Relaxed structures from a DFT study of these cases:
- the reaction Hf(NMe2)4 → Hf(NMe2)3* + NMe2* (Hf(NMe2)4 = tetrakis(dimethylamido)hafnium) at a full inhibitor layer of aniline (bound by aniline → C6H6N* + ½ H2; 2.0 per nm²), less one molecule per cell, on bare Co(0001)
- tetrakis(dimethylamido)hafnium adsorbed on a full inhibitor layer of aniline (bound by aniline → C6H6N* + ½ H2; 2.0 per nm²), less one molecule per cell, on bare Co(0001)
- the reaction [C6H5N]H* + Hf(NMe2)4 → [C6H5N]Hf(NMe2)3* + HNMe2 (Hf(NMe2)4 = tetrakis(dimethylamido)hafnium) at a full inhibitor layer of aniline (bound by aniline → C6H6N* + ½ H2; 2.0 per nm²), less one molecule per cell, on bare Co(0001)
- the reaction Hf(NMe2)4 → C8H23HfN4* + H* (by C-H scission; Hf(NMe2)4 = tetrakis(dimethylamido)hafnium) at a full inhibitor layer of aniline (bound by aniline → C6H6N* + ½ H2; 2.0 per nm²), less one molecule per cell, on bare Co(0001)
- the reaction [C6H5N]H* + Hf(NMe2)4 → [C6H5N]Hf(NMe2)3* + HNMe2 (Hf(NMe2)4 = tetrakis(dimethylamido)hafnium) at a full inhibitor layer of aniline (bound by aniline → C6H6N* + ½ H2; 2.0 per nm²) on bare Co(0001)
- the reaction Hf(NMe2)4 → C8H23HfN4* + H* (by C-H scission; Hf(NMe2)4 = tetrakis(dimethylamido)hafnium) at a full inhibitor layer of aniline (bound by aniline → C6H6N* + ½ H2; 2.0 per nm²) on bare Co(0001)
- tetrakis(dimethylamido)hafnium adsorbed on a full inhibitor layer of aniline (bound by aniline → C6H6N* + ½ H2; 2.0 per nm²) on bare Co(0001)
- the reaction Hf(NMe2)4 → Hf(NMe2)3* + NMe2* (Hf(NMe2)4 = tetrakis(dimethylamido)hafnium) at a full inhibitor layer of aniline (bound by aniline → C6H6N* + ½ H2; 2.0 per nm²) on bare Co(0001)

They can include metastable forms and reference structures, such as a clean host or a free molecule. Learned potentials proposed many of the starting structures, and made any amorphous part.

A slab (C18Co112H18N3, net moment 199 μB), relaxed in r2SCAN+rVV10 with the first 56 atoms held:
151
Lattice="13.0347 0 0 -6.5174 11.2884 0 0 0 22.5" pbc="T T F"
Co 3.724 0.537 6
Co 10.242 0.537 6
Co -0.466 1.344 6
Co 6.052 1.344 6
Co 1.862 2.15 6
Co 8.38 2.15 6
Co 4.19 2.957 6
Co 10.707 2.957 6
Co 0 3.763 6
Co 6.517 3.763 6
Co 2.328 4.569 6
Co 8.845 4.569 6
Co -1.862 5.375 6
Co 4.655 5.375 6
Co 0.465 6.182 6
Co 6.983 6.182 6
Co -3.724 6.988 6
Co 2.793 6.988 6
Co -1.397 7.794 6
Co 5.121 7.794 6
Co 0.931 8.601 6
Co 7.448 8.601 6
Co -3.259 9.407 6
Co 3.259 9.407 6
Co -0.931 10.213 6
Co 5.586 10.213 6
Co -5.121 11.02 6
Co 1.397 11.02 6
Co 5.121 0.269 8.001
Co 11.638 0.269 8.001
Co 0.931 1.075 8.001
Co 7.448 1.075 8.001
Co 3.259 1.881 8.001
Co 9.776 1.881 8.001
Co -0.931 2.688 8.001
Co 5.586 2.688 8.001
Co 1.397 3.494 8.001
Co 7.914 3.494 8.001
Co 3.724 4.3 8.001
Co 10.242 4.3 8.001
Co -0.465 5.107 8.001
Co 6.052 5.107 8.001
Co 1.862 5.913 8.001
Co 8.38 5.913 8.001
Co -2.328 6.719 8.001
Co 4.19 6.719 8.001
Co 0 7.526 8.001
Co 6.517 7.526 8.001
Co -4.19 8.332 8.001
Co 2.328 8.332 8.001
Co -1.862 9.138 8.001
Co 4.655 9.138 8.001
Co 0.466 9.945 8.001
Co 6.983 9.945 8.001
Co -3.724 10.751 8.001
Co 2.793 10.751 8.001
Co 10.253 0.546 10.049
Co 4.195 2.942 10.047
Co 0.018 3.774 10.016
Co -1.853 5.367 10.048
Co 4.676 5.381 10.027
Co -3.736 7.001 10.05
Co -1.378 7.784 10.041
Co 5.116 7.798 10.017
Co 7.438 8.642 10.046
Co -3.241 9.422 10.016
Co 3.245 9.411 10.037
Co 3.737 0.529 10.093
Co 6.051 1.338 10.112
Co -0.448 1.353 10.053
Co 1.872 2.134 10.062
Co 8.383 2.141 10.051
Co 10.705 2.975 10.056
Co 6.511 3.76 10.053
Co 2.337 4.599 10.05
Co 8.875 4.602 10.085
Co 0.504 6.21 10.09
Co 7.012 6.185 10.052
Co 2.777 7 10.096
Co 0.926 8.614 10.122
Co -0.906 10.232 10.077
Co 5.598 10.22 10.059
Co -5.143 11.039 10.13
Co 1.39 11.03 10.068
Co -0.902 2.713 11.917
Co 1.429 3.506 11.925
Co 7.948 3.522 11.919
Co 3.768 4.282 11.918
Co -0.442 5.098 11.926
Co -2.366 6.685 11.923
Co 4.241 6.715 11.93
Co 6.504 7.542 11.922
Co -4.206 8.352 11.918
Co -1.854 9.109 11.916
Co 4.66 9.134 11.92
Co 11.663 0.266 11.96
Co 3.31 1.889 12.033
Co 9.816 1.881 11.973
Co 6.06 5.133 11.979
Co 2.39 8.362 12.047
Co -3.746 10.678 11.981
Co 2.787 10.773 11.952
Co 5.094 0.255 12.124
Co 0.904 1.149 12.125
Co 7.43 1.109 12.069
Co 5.629 2.689 12.053
Co 10.297 4.295 12.112
Co 1.927 5.867 12.137
Co 8.36 5.971 12.117
Co -0.065 7.485 12.072
Co 0.464 9.978 12.085
Co 6.939 9.905 12.167
N 6.817 2.213 13.656
N 4.067 0.914 13.771
C 9.158 3.04 13.915
C 7.739 3.268 13.903
C 7.299 4.635 13.922
C 2.77 0.424 13.956
C -3.954 10.301 14.042
C 1.637 1.319 14.108
H 9.495 2.004 14.074
H 6.228 4.81 14.095
C 1.643 7.08 14.108
C 0.196 7.174 14.101
C 2.405 8.31 14.119
C -0.439 8.442 14.091
C 1.733 9.574 14.106
C 0.314 9.667 14.143
C 0.324 0.791 14.174
C 10.092 4.104 14.165
C 9.611 5.445 14.187
C 8.213 5.716 14.165
N 2.182 5.836 14.166
C -5.297 9.775 14.161
C 6.624 10.65 14.18
H 4.236 1.786 14.268
H 1.828 2.34 14.427
H 3.184 5.89 14.352
H -0.339 6.29 14.435
H -1.49 8.484 14.362
H -3.123 9.703 14.394
H 2.314 10.462 14.352
H -0.479 1.43 14.524
H 6.476 1.73 14.484
H -2.749 6.235 14.506
H 3.436 8.265 14.458
H 7.616 8.77 14.546
H 5.673 10.283 14.548
H -0.165 10.561 14.522
H -1.96 3.877 14.559
H 7.836 6.645 14.573

A slab (C26Co112H42HfN7, net moment 199.1 μB), relaxed in r2SCAN+rVV10 with the first 56 atoms held:
188
Lattice="13.0347 0 0 -6.5174 11.2884 0 0 0 30" pbc="T T F"
Co 3.724 0.537 6
Co 10.242 0.537 6
Co -0.466 1.344 6
Co 6.052 1.344 6
Co 1.862 2.15 6
Co 8.38 2.15 6
Co 4.19 2.957 6
Co 10.707 2.957 6
Co 0 3.763 6
Co 6.517 3.763 6
Co 2.328 4.569 6
Co 8.845 4.569 6
Co -1.862 5.375 6
Co 4.655 5.375 6
Co 0.465 6.182 6
Co 6.983 6.182 6
Co -3.724 6.988 6
Co 2.793 6.988 6
Co -1.397 7.794 6
Co 5.121 7.794 6
Co 0.931 8.601 6
Co 7.448 8.601 6
Co -3.259 9.407 6
Co 3.259 9.407 6
Co -0.931 10.213 6
Co 5.586 10.213 6
Co -5.121 11.02 6
Co 1.397 11.02 6
Co 5.121 0.269 8.001
Co 11.638 0.269 8.001
Co 0.931 1.075 8.001
Co 7.448 1.075 8.001
Co 3.259 1.881 8.001
Co 9.776 1.881 8.001
Co -0.931 2.688 8.001
Co 5.586 2.688 8.001
Co 1.397 3.494 8.001
Co 7.914 3.494 8.001
Co 3.724 4.3 8.001
Co 10.242 4.3 8.001
Co -0.465 5.107 8.001
Co 6.052 5.107 8.001
Co 1.862 5.913 8.001
Co 8.38 5.913 8.001
Co -2.328 6.719 8.001
Co 4.19 6.719 8.001
Co 0 7.526 8.001
Co 6.517 7.526 8.001
Co -4.19 8.332 8.001
Co 2.328 8.332 8.001
Co -1.862 9.138 8.001
Co 4.655 9.138 8.001
Co 0.466 9.945 8.001
Co 6.983 9.945 8.001
Co -3.724 10.751 8.001
Co 2.793 10.751 8.001
Co 4.179 2.944 10.044
Co 6.502 3.746 10.033
Co 0.017 3.766 10.011
Co -1.833 5.371 10.038
Co 4.671 5.371 10.027
Co 7.017 6.169 10.039
Co -3.727 6.997 10.046
Co -1.371 7.792 10.033
Co 5.108 7.784 10.022
Co 7.436 8.622 10.048
Co -3.247 9.413 10.017
Co 3.245 9.412 10.031
Co 3.719 0.525 10.089
Co 10.246 0.561 10.07
Co 6.03 1.345 10.096
Co -0.458 1.351 10.059
Co 1.856 2.128 10.069
Co 8.404 2.136 10.056
Co 10.704 2.966 10.062
Co 2.325 4.609 10.079
Co 8.896 4.584 10.06
Co 0.518 6.215 10.106
Co 2.779 6.988 10.109
Co 0.928 8.629 10.096
Co -0.914 10.237 10.08
Co 5.589 10.211 10.056
Co -5.154 11.028 10.124
Co 1.384 11.031 10.052
Co -0.904 2.724 11.925
Co 7.907 3.552 11.879
Co 3.744 4.275 11.95
Co -0.378 5.115 11.93
Co -2.334 6.698 11.906
Co 6.505 7.494 11.917
Co -4.207 8.323 11.935
Co -1.855 9.115 11.92
Co 4.636 9.122 11.921
Co 2.777 10.783 11.939
Co 11.638 0.274 11.956
Co 7.409 1.131 12.012
Co 3.273 1.9 12.022
Co 1.434 3.507 11.95
Co 6.052 5.116 11.959
Co 4.223 6.692 11.958
Co 2.36 8.353 12.02
Co -3.761 10.663 11.975
Co 5.064 0.273 12.13
Co 0.888 1.118 12.129
Co 9.786 1.951 12.113
Co 5.597 2.699 12.062
Co 10.351 4.346 12.084
Co 8.4 5.921 12.077
Co -0.039 7.511 12.055
Co 6.918 9.868 12.132
Co 0.458 10.02 12.082
Co 2.013 5.833 12.477
N 6.7 2.135 13.653
N 3.957 0.863 13.77
C 7.59 4.421 13.827
C 7.805 2.996 13.855
C 2.681 0.322 13.958
H 6.563 4.742 14.022
C -0.562 8.684 14.021
C -3.982 10.189 14.02
C 1.511 1.159 14.133
C 9.139 2.478 14.07
C 10.227 3.412 14.121
C 10.004 4.825 14.116
C 8.663 5.357 14.068
C 0.086 7.423 14.08
C 1.532 7.351 14.114
C 2.281 8.589 14.064
C -5.298 9.596 14.124
C 0.172 9.912 14.115
C 1.588 9.853 14.057
C 0.225 0.563 14.157
C 6.585 10.416 14.159
H 4.092 1.748 14.257
N 2.139 6.149 14.348
H -1.62 8.703 14.265
H 2.158 10.739 14.331
H 6.461 1.544 14.446
H 3.297 8.557 14.449
H -3.136 9.628 14.388
H -0.624 1.149 14.49
H 1.658 2.178 14.48
H 11.185 3.057 14.475
H -2.248 5.459 14.518
H -0.447 6.561 14.462
H 5.243 6.688 14.518
H 7.665 8.572 14.475
H 5.65 10.004 14.52
H -0.345 10.794 14.472
H 9.249 1.513 14.558
H 4.199 4.813 14.573
H 8.449 6.275 14.61
H -0.038 4.343 15.051
C 5.246 6.266 15.529
N 4.407 5.045 15.552
H -0.115 2.681 15.652
H 5.997 3.634 15.782
H 6.278 6.042 15.811
H 4.349 3.016 16.044
C -0.001 3.728 15.957
C 5.014 3.869 16.197
H 4.864 7.02 16.223
Hf 2.31 5.635 16.43
H -0.876 3.969 16.583
N 1.25 3.919 16.655
H -0.898 7.898 16.755
H 1.174 9.288 16.805
H -0.753 6.153 17.017
N 1.077 7.182 17.025
H 2.705 8.499 17.212
H 1.445 1.909 17.26
H 5.094 4.035 17.268
C -0.334 7.122 17.302
C 1.624 8.468 17.388
C 1.432 2.921 17.691
H 5.506 6.023 17.997
H 2.375 3.082 18.216
N 3.423 5.723 18.21
H 0.621 2.947 18.434
H -0.547 7.271 18.374
H 1.46 8.698 18.453
C 4.73 5.995 18.758
H 1.465 5.444 18.99
C 2.479 5.685 19.322
H 4.756 6.963 19.287
H 5.028 5.233 19.498
H 2.426 6.65 19.851
H 2.769 4.921 20.06

A slab (C24Co112H35HfN6, net moment 199 μB), relaxed in r2SCAN+rVV10 with the first 56 atoms held:
178
Lattice="13.0347 0 0 -6.5174 11.2884 0 0 0 30" pbc="T T F"
Co 3.724 0.537 6
Co 10.242 0.537 6
Co -0.466 1.344 6
Co 6.052 1.344 6
Co 1.862 2.15 6
Co 8.38 2.15 6
Co 4.19 2.957 6
Co 10.707 2.957 6
Co 0 3.763 6
Co 6.517 3.763 6
Co 2.328 4.569 6
Co 8.845 4.569 6
Co -1.862 5.375 6
Co 4.655 5.375 6
Co 0.465 6.182 6
Co 6.983 6.182 6
Co -3.724 6.988 6
Co 2.793 6.988 6
Co -1.397 7.794 6
Co 5.121 7.794 6
Co 0.931 8.601 6
Co 7.448 8.601 6
Co -3.259 9.407 6
Co 3.259 9.407 6
Co -0.931 10.213 6
Co 5.586 10.213 6
Co -5.121 11.02 6
Co 1.397 11.02 6
Co 5.121 0.269 8.001
Co 11.638 0.269 8.001
Co 0.931 1.075 8.001
Co 7.448 1.075 8.001
Co 3.259 1.881 8.001
Co 9.776 1.881 8.001
Co -0.931 2.688 8.001
Co 5.586 2.688 8.001
Co 1.397 3.494 8.001
Co 7.914 3.494 8.001
Co 3.724 4.3 8.001
Co 10.242 4.3 8.001
Co -0.465 5.107 8.001
Co 6.052 5.107 8.001
Co 1.862 5.913 8.001
Co 8.38 5.913 8.001
Co -2.328 6.719 8.001
Co 4.19 6.719 8.001
Co 0 7.526 8.001
Co 6.517 7.526 8.001
Co -4.19 8.332 8.001
Co 2.328 8.332 8.001
Co -1.862 9.138 8.001
Co 4.655 9.138 8.001
Co 0.466 9.945 8.001
Co 6.983 9.945 8.001
Co -3.724 10.751 8.001
Co 2.793 10.751 8.001
Co 0.022 3.775 10.02
Co 6.496 3.752 10.034
Co 2.334 4.585 10.046
Co -1.847 5.372 10.034
Co 7.012 6.164 10.041
Co -1.371 7.79 10.045
Co -3.248 9.41 10.013
Co 3.25 9.416 10.012
Co 5.595 10.208 10.049
Co 1.384 11.034 10.048
Co 3.719 0.53 10.081
Co 10.245 0.562 10.071
Co -0.452 1.353 10.06
Co 6.034 1.353 10.098
Co 1.859 2.123 10.082
Co 8.404 2.141 10.058
Co 4.184 2.944 10.059
Co 10.706 2.968 10.06
Co 8.891 4.582 10.059
Co 4.659 5.393 10.072
Co 0.506 6.224 10.089
Co -3.733 6.997 10.05
Co 2.813 6.986 10.104
Co 5.106 7.772 10.056
Co 0.909 8.619 10.113
Co 7.438 8.616 10.052
Co -0.914 10.243 10.065
Co -5.156 11.025 10.123
Co 11.642 0.281 11.946
Co -0.9 2.716 11.929
Co 7.904 3.563 11.883
Co -0.408 5.124 11.917
Co -2.327 6.713 11.916
Co 6.5 7.489 11.925
Co -4.203 8.329 11.949
Co -1.846 9.126 11.905
Co 4.648 9.137 11.919
Co 2.777 10.769 11.94
Co 7.419 1.138 12.015
Co 3.276 1.9 12.042
Co 1.422 3.499 11.952
Co 3.748 4.259 11.951
Co 6.046 5.127 11.973
Co 2.335 8.384 11.961
Co -3.744 10.679 11.955
Co 5.08 0.283 12.103
Co 0.896 1.099 12.148
Co 9.792 1.945 12.11
Co 5.606 2.715 12.082
Co 10.344 4.347 12.073
Co 1.929 5.859 12.099
Co 8.405 5.923 12.08
Co 6.926 9.86 12.132
Co 0.441 10.037 12.091
Co 4.222 6.714 12.159
Co -0.043 7.514 12.15
N 6.719 2.129 13.653
N 2.915 6.692 13.692
N 4.016 0.833 13.76
C 7.632 4.402 13.85
C 7.836 2.976 13.857
C 1.995 7.718 13.903
C 2.768 0.234 13.951
C 2.393 9.095 13.96
C -3.842 10.096 13.982
C 9.165 2.437 14.068
C 10.268 3.353 14.112
H 6.614 4.723 14.102
C 10.066 4.768 14.119
C 8.733 5.314 14.066
C 0.604 7.363 14.136
C -5.145 9.471 14.088
C 1.37 10.112 14.081
C 0.315 0.408 14.214
C 1.58 1.034 14.155
C -0.379 8.369 14.201
C -0.002 9.759 14.155
C 6.717 10.261 14.188
H 4.119 1.715 14.259
H 3.407 9.324 14.273
H -2.967 9.54 14.298
H 6.46 1.539 14.441
H 0.189 4.103 14.439
H 7.844 8.435 14.409
H 1.662 11.096 14.425
H 1.723 2.055 14.493
H 11.224 2.979 14.458
H -2.169 5.395 14.501
H 0.395 6.373 14.526
H -0.718 10.497 14.499
H -0.547 0.972 14.557
H 9.272 1.474 14.56
H 8.542 6.25 14.581
H -1.363 8.111 14.58
H 5.806 9.806 14.56
Hf 3.188 5.317 15.246
C 0.373 3.824 15.485
H 0.039 2.785 15.615
H 5.966 6.764 15.563
N 1.771 3.964 15.817
N 5.111 4.861 15.844
H -0.271 4.439 16.135
H 4.787 2.802 16.159
H 6.483 3.298 16.192
H 7.072 5.547 16.204
C 6.036 5.906 16.242
H 4.25 7.974 16.153
C 5.464 3.604 16.47
N 2.669 6.679 16.677
H 2.779 8.788 16.692
C 3.418 7.906 16.858
H 2.02 2.208 16.983
C 2.061 3.304 17.081
H 5.854 6.262 17.268
H 0.836 7.546 17.262
H 0.913 5.782 17.401
H 3.055 3.572 17.451
C 1.492 6.697 17.516
H 5.434 3.657 17.572
H 1.342 3.595 17.859
H 3.832 7.988 17.874
H 1.754 6.802 18.58

A slab (C20Co112H36HfN6, net moment 199.4 μB), relaxed in r2SCAN+rVV10 with the first 56 atoms held:
175
Lattice="13.0347 0 0 -6.5174 11.2884 0 0 0 27.5" pbc="T T F"
Co 3.724 0.537 6
Co 10.242 0.537 6
Co -0.466 1.344 6
Co 6.052 1.344 6
Co 1.862 2.15 6
Co 8.38 2.15 6
Co 4.19 2.957 6
Co 10.707 2.957 6
Co 0 3.763 6
Co 6.517 3.763 6
Co 2.328 4.569 6
Co 8.845 4.569 6
Co -1.862 5.375 6
Co 4.655 5.375 6
Co 0.465 6.182 6
Co 6.983 6.182 6
Co -3.724 6.988 6
Co 2.793 6.988 6
Co -1.397 7.794 6
Co 5.121 7.794 6
Co 0.931 8.601 6
Co 7.448 8.601 6
Co -3.259 9.407 6
Co 3.259 9.407 6
Co -0.931 10.213 6
Co 5.586 10.213 6
Co -5.121 11.02 6
Co 1.397 11.02 6
Co 5.121 0.269 8.001
Co 11.638 0.269 8.001
Co 0.931 1.075 8.001
Co 7.448 1.075 8.001
Co 3.259 1.881 8.001
Co 9.776 1.881 8.001
Co -0.931 2.688 8.001
Co 5.586 2.688 8.001
Co 1.397 3.494 8.001
Co 7.914 3.494 8.001
Co 3.724 4.3 8.001
Co 10.242 4.3 8.001
Co -0.465 5.107 8.001
Co 6.052 5.107 8.001
Co 1.862 5.913 8.001
Co 8.38 5.913 8.001
Co -2.328 6.719 8.001
Co 4.19 6.719 8.001
Co 0 7.526 8.001
Co 6.517 7.526 8.001
Co -4.19 8.332 8.001
Co 2.328 8.332 8.001
Co -1.862 9.138 8.001
Co 4.655 9.138 8.001
Co 0.466 9.945 8.001
Co 6.983 9.945 8.001
Co -3.724 10.751 8.001
Co 2.793 10.751 8.001
Co 10.259 0.551 10.049
Co 0.019 3.781 10.031
Co 2.347 4.577 10.041
Co 4.674 5.381 10.049
Co 0.482 6.199 10.048
Co -1.39 7.794 10.043
Co 5.115 7.796 10.035
Co -3.252 9.418 10.02
Co 3.253 9.42 10.045
Co 3.738 0.533 10.099
Co 6.052 1.335 10.121
Co -0.448 1.356 10.062
Co 1.868 2.132 10.082
Co 8.384 2.138 10.055
Co 4.197 2.943 10.06
Co 10.709 2.983 10.062
Co 6.513 3.757 10.059
Co 8.876 4.596 10.088
Co -1.853 5.378 10.074
Co 7.011 6.182 10.053
Co -3.726 6.997 10.07
Co 2.798 7 10.056
Co 0.933 8.614 10.054
Co 7.44 8.631 10.056
Co -0.923 10.235 10.066
Co 5.597 10.212 10.069
Co -5.146 11.039 10.13
Co 1.403 11.037 10.059
Co -0.893 2.725 11.931
Co 7.955 3.509 11.928
Co 6.481 7.53 11.927
Co -4.205 8.349 11.937
Co -1.849 9.118 11.936
Co 11.66 0.267 11.96
Co 3.31 1.891 12.04
Co 9.82 1.884 11.973
Co 1.431 3.519 11.952
Co 3.744 4.3 11.955
Co -0.417 5.121 11.957
Co 6.045 5.132 11.979
Co 1.878 5.925 11.974
Co -2.318 6.715 11.982
Co 4.182 6.727 11.969
Co 0.007 7.527 11.975
Co 2.321 8.334 11.984
Co 4.619 9.129 11.956
Co 0.466 9.952 11.98
Co -3.745 10.682 11.973
Co 2.787 10.76 11.967
Co 7.432 1.079 12.085
Co 5.623 2.689 12.058
Co 10.314 4.312 12.124
Co 8.366 5.967 12.095
Co 6.932 9.891 12.15
Co 5.112 0.235 12.156
Co 0.901 1.139 12.15
N 4.056 0.9 13.75
N 6.789 2.203 13.659
C 9.141 3.001 13.928
C 7.727 3.244 13.907
C 7.299 4.615 13.908
C 2.784 0.356 13.959
C -3.887 10.227 14.026
C 1.625 1.211 14.146
H 9.47 1.963 14.083
H 6.231 4.8 14.089
C 8.224 5.688 14.144
C -5.216 9.66 14.132
C 0.332 0.642 14.211
C 10.084 4.06 14.17
C 9.622 5.404 14.179
C 6.677 10.497 14.186
H 4.246 1.732 14.304
H -3.028 9.642 14.341
H 0.614 10.298 14.276
H 3.884 5.098 14.423
H 6.533 1.645 14.47
H 1.792 2.231 14.476
H -2.732 6.188 14.497
H 7.727 8.641 14.49
H 5.739 10.088 14.542
H 3.079 10.771 14.492
H -0.494 1.248 14.568
H -1.966 3.828 14.559
H 7.854 6.613 14.567
H 5.371 7.183 14.593
H 0.953 6.785 14.68
H -0.745 6.924 15.11
H 0.085 5.347 15.2
C 0.195 6.426 15.402
C 0.613 10.047 15.361
C 3.714 5.228 15.512
H -0.159 9.288 15.517
C 2.923 10.577 15.575
H 2.721 4.825 15.731
C 5.118 7.158 15.673
N 1.902 9.587 15.8
N 3.803 6.612 15.906
H 0.303 10.966 15.888
H 9.183 0.253 16.044
H 4.461 4.607 16.035
H 5.188 8.187 16.046
H 3.885 10.257 15.993
H 5.897 6.57 16.186
Hf 2.297 7.77 16.675
N 0.583 6.711 16.767
H -1.356 6.716 17.598
H -0.52 5.159 17.674
C -0.37 6.247 17.74
N 2.929 8.245 18.546
H -0.025 6.481 18.748
H 1.803 10.015 18.652
H 4.215 6.601 18.767
C 3.885 7.481 19.322
C 2.503 9.435 19.257
H 3.357 10.086 19.502
H 4.775 8.08 19.569
H 2.006 9.185 20.205
H 3.453 7.14 20.275

A slab (C20Co112H36HfN6, net moment 199.4 μB), relaxed in r2SCAN+rVV10 with the first 56 atoms held:
175
Lattice="13.0347 0 0 -6.5174 11.2884 0 0 0 27.5" pbc="T T F"
Co 3.724 0.537 6
Co 10.242 0.537 6
Co -0.466 1.344 6
Co 6.052 1.344 6
Co 1.862 2.15 6
Co 8.38 2.15 6
Co 4.19 2.957 6
Co 10.707 2.957 6
Co 0 3.763 6
Co 6.517 3.763 6
Co 2.328 4.569 6
Co 8.845 4.569 6
Co -1.862 5.375 6
Co 4.655 5.375 6
Co 0.465 6.182 6
Co 6.983 6.182 6
Co -3.724 6.988 6
Co 2.793 6.988 6
Co -1.397 7.794 6
Co 5.121 7.794 6
Co 0.931 8.601 6
Co 7.448 8.601 6
Co -3.259 9.407 6
Co 3.259 9.407 6
Co -0.931 10.213 6
Co 5.586 10.213 6
Co -5.121 11.02 6
Co 1.397 11.02 6
Co 5.121 0.269 8.001
Co 11.638 0.269 8.001
Co 0.931 1.075 8.001
Co 7.448 1.075 8.001
Co 3.259 1.881 8.001
Co 9.776 1.881 8.001
Co -0.931 2.688 8.001
Co 5.586 2.688 8.001
Co 1.397 3.494 8.001
Co 7.914 3.494 8.001
Co 3.724 4.3 8.001
Co 10.242 4.3 8.001
Co -0.465 5.107 8.001
Co 6.052 5.107 8.001
Co 1.862 5.913 8.001
Co 8.38 5.913 8.001
Co -2.328 6.719 8.001
Co 4.19 6.719 8.001
Co 0 7.526 8.001
Co 6.517 7.526 8.001
Co -4.19 8.332 8.001
Co 2.328 8.332 8.001
Co -1.862 9.138 8.001
Co 4.655 9.138 8.001
Co 0.466 9.945 8.001
Co 6.983 9.945 8.001
Co -3.724 10.751 8.001
Co 2.793 10.751 8.001
Co 0.02 3.781 10.031
Co 2.348 4.577 10.04
Co 4.674 5.381 10.048
Co 0.482 6.199 10.047
Co -1.389 7.793 10.044
Co 5.115 7.796 10.035
Co -3.252 9.418 10.02
Co 3.252 9.421 10.045
Co 3.738 0.532 10.1
Co 10.259 0.551 10.051
Co 6.052 1.335 10.121
Co -0.448 1.356 10.062
Co 1.868 2.131 10.081
Co 8.384 2.139 10.055
Co 4.196 2.943 10.061
Co 10.709 2.983 10.061
Co 6.512 3.756 10.06
Co 8.875 4.595 10.091
Co -1.853 5.378 10.074
Co 7.011 6.182 10.053
Co -3.725 6.997 10.07
Co 2.799 7 10.055
Co 0.933 8.613 10.055
Co 7.44 8.631 10.056
Co -0.923 10.234 10.067
Co 5.597 10.212 10.069
Co -5.146 11.039 10.13
Co 1.402 11.037 10.059
Co -0.893 2.726 11.931
Co 7.952 3.507 11.929
Co 6.48 7.529 11.927
Co -4.205 8.348 11.936
Co -1.849 9.117 11.937
Co 11.661 0.265 11.961
Co 3.309 1.889 12.042
Co 9.822 1.884 11.975
Co 1.432 3.519 11.951
Co 3.745 4.3 11.955
Co -0.417 5.121 11.956
Co 6.047 5.132 11.978
Co 1.879 5.924 11.971
Co -2.317 6.716 11.983
Co 4.183 6.726 11.969
Co 0.007 7.526 11.976
Co 2.321 8.332 11.983
Co 4.618 9.128 11.956
Co 0.465 9.95 11.981
Co -3.746 10.68 11.973
Co 2.785 10.759 11.968
Co 0.901 1.139 12.149
Co 7.429 1.078 12.083
Co 5.621 2.688 12.061
Co 10.314 4.313 12.127
Co 8.368 5.965 12.094
Co 5.111 0.234 12.155
Co 6.932 9.89 12.15
N 4.058 0.903 13.749
N 6.79 2.201 13.661
C 9.143 2.997 13.932
C 7.728 3.241 13.91
C 7.303 4.612 13.912
C 2.785 0.361 13.959
C -3.889 10.232 14.027
C 1.628 1.218 14.143
H 9.469 1.958 14.087
H 6.236 4.799 14.095
C 8.23 5.685 14.141
C -5.219 9.667 14.134
C 0.334 0.652 14.207
C 10.089 4.053 14.174
C 9.628 5.398 14.175
C 6.676 10.507 14.185
H 4.253 1.733 14.305
H -3.03 9.646 14.341
H 0.568 10.207 14.267
H 6.543 1.634 14.469
H 1.797 2.239 14.472
H 3.908 5.081 14.459
H -2.725 6.183 14.491
H 7.723 8.649 14.494
H 5.737 10.101 14.543
H 3.022 10.735 14.482
H -0.49 1.261 14.565
H -1.962 3.82 14.563
H 7.864 6.612 14.562
H 5.38 7.192 14.584
H 1.027 6.689 14.696
H -0.683 6.748 15.096
H 0.224 5.218 15.224
C 0.276 6.304 15.411
C 0.569 9.976 15.357
C 3.761 5.226 15.55
H -0.187 9.204 15.524
C 2.87 10.553 15.568
C 5.138 7.18 15.667
H 2.783 4.808 15.803
N 1.866 9.548 15.807
N 3.834 6.618 15.92
H 0.239 10.898 15.866
H 9.114 0.232 16.023
H 5.195 8.215 16.024
H 3.837 10.253 15.989
H 4.532 4.628 16.065
H 5.931 6.612 16.182
Hf 2.304 7.744 16.685
N 0.627 6.63 16.777
H -1.326 6.539 17.567
H -0.401 5.038 17.706
C -0.318 6.134 17.744
N 2.927 8.243 18.554
H 1.814 10.02 18.658
H -0.01 6.417 18.751
H 4.199 6.587 18.776
C 3.875 7.47 19.332
C 2.509 9.436 19.264
H 3.367 10.08 19.51
H 4.77 8.061 19.58
H 2.009 9.19 20.213
H 3.439 7.132 20.283
